Relaxed structures from a DFT study of cyclo[SiSiSi] adsorbed on Mo(321)

They can include metastable forms and reference structures, such as a clean host or a free molecule. Learned potentials proposed many of the starting structures, and made any amorphous part.

A slab (Mo66Si3), relaxed in rev-vdW-DF2 with the first 30 atoms held:
69
Lattice="9.9571 0 0 -1.9914 11.1768 0 0 0 25" pbc="T T F"
Mo 0 0 6
Mo 7.966 1.863 6
Mo 5.974 3.726 6
Mo 3.983 5.588 6
Mo 1.991 7.451 6
Mo 0 9.314 6
Mo 2.987 0.532 6.841
Mo 0.996 2.395 6.841
Mo 8.961 4.258 6.841
Mo 6.97 6.121 6.841
Mo 4.978 7.983 6.841
Mo 2.987 9.846 6.841
Mo 5.974 1.065 7.683
Mo 3.983 2.927 7.683
Mo 1.991 4.79 7.683
Mo 0 6.653 7.683
Mo 7.966 8.516 7.683
Mo 5.974 10.379 7.683
Mo 8.961 1.597 8.525
Mo 6.97 3.46 8.525
Mo 4.978 5.322 8.525
Mo 2.987 7.185 8.525
Mo 0.996 9.048 8.525
Mo -0.996 10.911 8.525
Mo 3.983 0.266 9.366
Mo 1.991 2.129 9.366
Mo 0 3.992 9.366
Mo 7.966 5.854 9.366
Mo 5.974 7.717 9.366
Mo 3.983 9.58 9.366
Mo 6.989 0.796 10.204
Mo 4.999 2.663 10.213
Mo 3.003 4.519 10.215
Mo 1.007 6.381 10.231
Mo -0.972 8.233 10.223
Mo 6.979 10.106 10.194
Mo 0.042 10.628 11.048
Mo 0.048 1.306 11.064
Mo 8.015 3.174 11.08
Mo 6.016 5.037 11.07
Mo 4.012 6.888 11.065
Mo 2.026 8.762 11.071
Mo 5.041 0.008 11.88
Mo 3.044 1.85 11.898
Mo 1.025 3.685 11.935
Mo -0.966 5.557 11.939
Mo 6.989 7.423 11.914
Mo 4.976 9.294 11.857
Mo 7.965 0.523 12.714
Mo 7.961 9.83 12.674
Mo 5.996 2.411 12.762
Mo 3.99 4.261 12.766
Mo 1.998 6.111 12.779
Mo 0.02 7.974 12.828
Mo 8.93 2.936 13.543
Mo 6.931 4.787 13.493
Mo 4.947 6.639 13.48
Mo 3.002 8.534 13.477
Mo 1.061 10.416 13.502
Mo 0.995 1.036 13.579
Mo 3.993 1.613 14.225
Mo 1.961 3.432 14.232
Mo 3.983 10.932 14.232
Mo -0.042 5.298 14.254
Mo 7.944 7.234 14.315
Mo 5.915 9.027 14.281
Si 9.094 0.006 14.974
Si -0.67 9.547 14.977
Si 7.444 8.948 16.332

A slab (Mo66Si3), relaxed in rev-vdW-DF2 with the first 30 atoms held:
69
Lattice="9.9571 0 0 -1.9914 11.1768 0 0 0 25" pbc="T T F"
Mo 0 0 6
Mo 7.966 1.863 6
Mo 5.974 3.726 6
Mo 3.983 5.588 6
Mo 1.991 7.451 6
Mo 0 9.314 6
Mo 2.987 0.532 6.841
Mo 0.996 2.395 6.841
Mo 8.961 4.258 6.841
Mo 6.97 6.121 6.841
Mo 4.978 7.983 6.841
Mo 2.987 9.846 6.841
Mo 5.974 1.065 7.683
Mo 3.983 2.927 7.683
Mo 1.991 4.79 7.683
Mo 0 6.653 7.683
Mo 7.966 8.516 7.683
Mo 5.974 10.379 7.683
Mo 8.961 1.597 8.525
Mo 6.97 3.46 8.525
Mo 4.978 5.322 8.525
Mo 2.987 7.185 8.525
Mo 0.996 9.048 8.525
Mo -0.996 10.911 8.525
Mo 3.983 0.266 9.366
Mo 1.991 2.129 9.366
Mo 0 3.992 9.366
Mo 7.966 5.854 9.366
Mo 5.974 7.717 9.366
Mo 3.983 9.58 9.366
Mo 6.991 0.792 10.222
Mo 4.993 2.652 10.22
Mo 3.006 4.514 10.21
Mo 1.018 6.381 10.207
Mo -0.976 8.248 10.214
Mo 6.995 10.101 10.218
Mo 7.979 3.184 11.034
Mo 0.038 1.298 11.058
Mo 6.004 5.031 11.059
Mo 4.029 6.898 11.074
Mo 2.03 8.758 11.067
Mo 0.033 10.63 11.08
Mo 3.018 1.856 11.924
Mo 1.036 3.719 11.907
Mo -0.969 5.578 11.867
Mo 7.014 7.42 11.917
Mo 5.02 9.287 11.903
Mo 3.017 11.151 11.911
Mo 7.979 0.515 12.749
Mo 5.988 2.378 12.75
Mo 2.064 6.106 12.744
Mo 4.05 4.258 12.766
Mo 0.022 7.953 12.764
Mo 7.987 9.825 12.78
Mo 8.922 2.921 13.425
Mo 4.977 6.688 13.495
Mo 2.958 8.525 13.49
Mo 0.967 10.392 13.485
Mo 0.968 1.05 13.568
Mo 6.994 4.809 13.564
Mo 3.945 1.597 14.227
Mo 5.972 9.011 14.222
Mo 3.954 10.869 14.207
Mo 1.97 3.489 14.309
Mo 0.06 5.392 14.284
Mo 7.986 7.164 14.269
Si 0.075 2.219 15.647
Si 8.292 4.12 15.678
Si 0.699 4.359 16.537
